Relaxed structures: Pm-3m SrTiO3(100) on I41/amd TiO2(112)

2 cells of SrTiO3(100) on 1 of TiO2(112), with [01-1] along [1-10]; the film is strained by −1.1% and −3.0% in the plane and +1.5% along its normal. The learned potential PET-MAD placed the film on the substrate, for up to three pairs of terminations. DFT then relaxed up to 6 Å on each side of the interface, with the rest of the substrate held and the rest of the film rigid, and the same atoms of each slab alone.

The interface (62 O, 10 Sr and 26 Ti atoms), relaxed in r2SCAN+rVV10:
98
Lattice="5.3533 0 0 0 5.4594 0 0 0 51.2" pbc="T T F"
O 5.276 2.22 6.683
O 4.09 4.95 6.684
Ti 4.228 1.005 7.67
Ti 5.136 3.733 7.669
O 0.067 0.151 8.663
O 3.947 2.88 8.664
O 2.679 0.786 8.925
O 1.334 3.515 8.926
Ti 1.419 5.182 9.949
Ti 2.595 2.453 9.952
O 1.326 1.464 10.917
O 2.688 4.193 10.919
O 3.99 2.121 11.302
O 0.023 4.851 11.301
Ti 0 1.102 12.263
Ti 4.015 3.832 12.263
O 4.015 0.102 13.236
O 0 2.831 13.236
O 1.338 0.79 13.623
O 2.677 3.52 13.623
Ti 1.338 2.519 14.596
Ti 2.677 5.249 14.596
O 2.677 1.519 15.569
O 1.338 4.249 15.569
O 0 2.208 15.956
O 4.015 4.937 15.956
Ti 4.015 1.207 16.929
Ti 0 3.937 16.929
O 0 0.207 17.902
O 4.015 2.937 17.902
O 2.677 0.895 18.289
O 1.338 3.625 18.289
Ti 2.677 2.625 19.262
Ti 1.338 5.354 19.262
O 1.307 1.62 20.215
O 2.707 4.35 20.215
O 4 2.272 20.628
O 0.015 5.001 20.628
Ti 5.313 1.296 21.59
Ti 4.055 4.026 21.59
O 4.083 0.22 22.64
O 5.284 2.95 22.64
O 1.379 0.97 22.841
O 2.636 3.699 22.842
Ti 2.558 0.121 23.881
Ti 1.456 2.851 23.882
O 2.75 1.739 24.699
O 1.263 4.469 24.698
O 4.483 0.155 26.39
O 4.883 2.884 26.39
Ti 3.397 1.86 26.716
Ti 0.616 4.59 26.716
O 1.878 0.45 26.887
O 2.134 3.179 26.887
O 3.557 1.739 28.621
Sr 0.727 1.861 28.596
O 0.455 4.469 28.621
Sr 3.285 4.591 28.595
O 1.875 0.521 30.527
O 2.137 3.251 30.527
Ti 3.374 1.8 30.613
Ti 0.638 4.53 30.613
O 4.532 0.245 30.683
O 4.834 2.975 30.684
Sr 0.668 1.763 32.581
O 3.345 1.763 32.581
O 0.668 4.493 32.581
Sr 3.345 4.493 32.581
O 2.006 0.398 34.561
O 4.683 0.398 34.561
Ti 3.345 1.763 34.561
O 2.006 3.128 34.561
O 4.683 3.128 34.561
Ti 0.668 4.493 34.561
Sr 0.668 1.763 36.541
O 3.345 1.763 36.541
O 0.668 4.493 36.541
Sr 3.345 4.493 36.541
O 2.006 0.398 38.521
O 4.683 0.398 38.521
Ti 3.345 1.763 38.521
O 2.006 3.128 38.521
O 4.683 3.128 38.521
Ti 0.668 4.493 38.521
Sr 0.671 1.766 40.449
Sr 3.347 4.496 40.449
O 3.345 1.761 40.482
O 0.668 4.491 40.482
O 2.006 0.396 42.471
O 4.683 0.395 42.47
Ti 3.348 1.765 42.511
O 2.006 3.125 42.47
O 4.683 3.126 42.471
Ti 0.671 4.495 42.511
Sr 0.672 1.767 44.263
Sr 3.348 4.497 44.263
O 3.344 1.76 44.444
O 0.668 4.49 44.444

The strained slab of Pm-3m SrTiO3(100) alone (30 O, 10 Sr and 10 Ti atoms), relaxed in r2SCAN+rVV10:
50
Lattice="5.3533 0 0 0 5.4594 0 0 0 32" pbc="T T F"
O 4.669 0.318 7.114
O 1.996 0.351 7.115
O 4.706 3.047 7.114
O 2.027 3.083 7.113
Ti 3.34 1.721 7.212
Ti 0.663 4.45 7.212
Sr 0.667 1.711 8.96
Sr 3.343 4.442 8.96
O 3.345 1.709 9.077
O 0.668 4.437 9.077
O 2.181 0.17 11.054
O 4.857 0.521 11.054
Ti 3.343 1.709 11.072
O 1.83 2.9 11.055
O 4.508 3.251 11.055
Ti 0.666 4.439 11.072
Sr 0.667 1.71 13.028
O 3.343 1.71 13.028
O 0.667 4.44 13.028
Sr 3.343 4.44 13.028
O 2.005 0.346 15.008
O 4.682 0.346 15.008
Ti 3.343 1.71 15.008
O 2.005 3.075 15.008
O 4.682 3.075 15.008
Ti 0.667 4.44 15.008
Sr 0.667 1.71 16.989
O 3.343 1.71 16.989
O 0.667 4.44 16.989
Sr 3.343 4.44 16.989
O 2.005 0.346 18.969
O 4.682 0.346 18.969
Ti 3.343 1.71 18.969
O 2.005 3.075 18.969
O 4.682 3.075 18.969
Ti 0.667 4.44 18.969
Sr 0.669 1.713 20.896
O 3.343 1.708 20.93
O 0.667 4.438 20.93
Sr 3.346 4.443 20.896
O 2.005 0.343 22.918
O 4.681 0.342 22.918
O 2.005 3.072 22.918
O 4.682 3.073 22.918
Ti 3.347 1.712 22.959
Ti 0.67 4.442 22.959
Sr 0.67 1.715 24.711
Sr 3.347 4.444 24.711
O 3.343 1.707 24.891
O 0.666 4.437 24.891

The interface (62 O, 10 Sr and 26 Ti atoms), relaxed in r2SCAN+rVV10:
98
Lattice="5.3533 0 0 0 5.4594 0 0 0 51.2" pbc="T T F"
O 5.276 2.22 6.509
O 4.09 4.95 6.511
Ti 4.228 1.005 7.496
Ti 5.136 3.733 7.496
O 0.067 0.151 8.49
O 3.947 2.88 8.491
O 2.679 0.786 8.751
O 1.334 3.515 8.753
Ti 2.595 2.453 9.778
Ti 1.419 5.182 9.775
O 1.326 1.464 10.744
O 2.688 4.193 10.745
O 3.99 2.121 11.129
O 0.023 4.851 11.127
Ti 0 1.102 12.09
Ti 4.015 3.832 12.09
O 4.015 0.102 13.063
O 0 2.831 13.063
O 1.338 0.79 13.45
O 2.677 3.52 13.45
Ti 1.338 2.519 14.423
Ti 2.677 5.249 14.423
O 2.677 1.519 15.396
O 1.338 4.249 15.396
O 0 2.208 15.783
O 4.015 4.937 15.783
Ti 4.015 1.207 16.756
Ti 0 3.937 16.756
O 0 0.207 17.729
O 4.015 2.937 17.729
O 2.677 0.895 18.116
O 1.338 3.625 18.116
Ti 2.677 2.625 19.088
Ti 1.338 5.354 19.088
O 1.312 1.611 20.064
O 2.703 4.341 20.064
O 4.002 2.261 20.46
O 0.012 4.991 20.46
Ti 5.303 1.284 21.412
Ti 4.065 4.014 21.413
O 4.059 0.198 22.48
O 5.309 2.928 22.48
O 1.333 0.89 22.699
O 2.681 3.62 22.7
Ti 2.523 0.048 23.708
Ti 1.491 2.777 23.708
O 2.67 1.611 24.634
O 1.343 4.341 24.634
O 0.608 2.178 26.848
O 3.401 4.909 26.848
Sr 3.351 2.183 26.993
Sr 0.659 4.912 26.992
O 1.874 0.689 28.82
Ti 0.661 2.184 28.773
O 2.135 3.419 28.82
Ti 3.349 4.914 28.773
O 4.545 0.956 28.869
O 4.817 3.686 28.868
O 0.679 2.182 30.827
Sr 3.342 2.189 30.829
Sr 0.668 4.919 30.829
O 3.331 4.911 30.827
O 2.005 0.82 32.778
O 4.681 0.82 32.778
Ti 0.666 2.184 32.778
O 2.005 3.549 32.778
O 4.681 3.549 32.778
Ti 3.343 4.914 32.778
O 0.666 2.184 34.758
Sr 3.343 2.184 34.758
Sr 0.666 4.914 34.758
O 3.343 4.914 34.758
O 2.005 0.82 36.738
O 4.681 0.82 36.738
Ti 0.666 2.184 36.738
O 2.005 3.549 36.738
O 4.681 3.549 36.738
Ti 3.343 4.914 36.738
O 0.666 2.184 38.718
Sr 3.343 2.184 38.718
Sr 0.666 4.914 38.718
O 3.343 4.914 38.718
O 2.011 0.82 40.685
O 4.69 0.816 40.687
Ti 0.659 2.184 40.665
O 2.013 3.546 40.687
O 4.688 3.55 40.685
Ti 3.335 4.914 40.665
O 0.67 2.183 42.656
Sr 3.342 2.187 42.748
Sr 0.666 4.917 42.748
O 3.346 4.913 42.656
Ti 0.666 2.186 44.517
Ti 3.343 4.916 44.517
O 2.009 0.818 44.621
O 4.687 0.817 44.626
O 2.01 3.547 44.626
O 4.686 3.548 44.621

The strained slab of Pm-3m SrTiO3(100) alone (30 O, 10 Sr and 10 Ti atoms), relaxed in r2SCAN+rVV10:
50
Lattice="5.3533 0 0 0 5.4594 0 0 0 32" pbc="T T F"
O 0.665 2.172 7.105
O 3.34 4.899 7.105
Sr 3.339 2.173 7.25
Sr 0.662 4.903 7.25
Ti 0.663 2.173 9.045
Ti 3.339 4.902 9.045
O 1.83 0.634 9.084
O 4.508 0.978 9.083
O 2.176 3.363 9.086
O 4.852 3.708 9.084
O 0.663 2.171 11.066
Sr 3.34 2.172 11.111
Sr 0.663 4.902 11.112
O 3.341 4.902 11.066
O 2.001 0.807 13.039
O 4.678 0.807 13.039
Ti 0.663 2.172 13.039
O 2.001 3.537 13.039
O 4.678 3.537 13.039
Ti 3.34 4.901 13.039
O 0.663 2.172 15.019
Sr 3.34 2.172 15.019
Sr 0.663 4.901 15.019
O 3.34 4.901 15.019
O 2.001 0.807 17
O 4.678 0.807 17
Ti 0.663 2.172 17
O 2.001 3.537 17
O 4.678 3.537 17
Ti 3.34 4.901 17
O 0.663 2.172 18.98
Sr 3.34 2.172 18.98
Sr 0.663 4.901 18.98
O 3.34 4.901 18.98
O 2.008 0.807 20.946
O 4.686 0.803 20.948
Ti 0.655 2.171 20.926
O 2.01 3.533 20.948
O 4.684 3.537 20.946
Ti 3.332 4.901 20.926
O 0.666 2.17 22.918
O 3.343 4.9 22.918
Sr 3.339 2.174 23.009
Sr 0.662 4.904 23.009
Ti 0.663 2.173 24.778
Ti 3.339 4.903 24.778
O 2.006 0.805 24.883
O 4.683 0.804 24.887
O 2.007 3.534 24.887
O 4.682 3.535 24.883
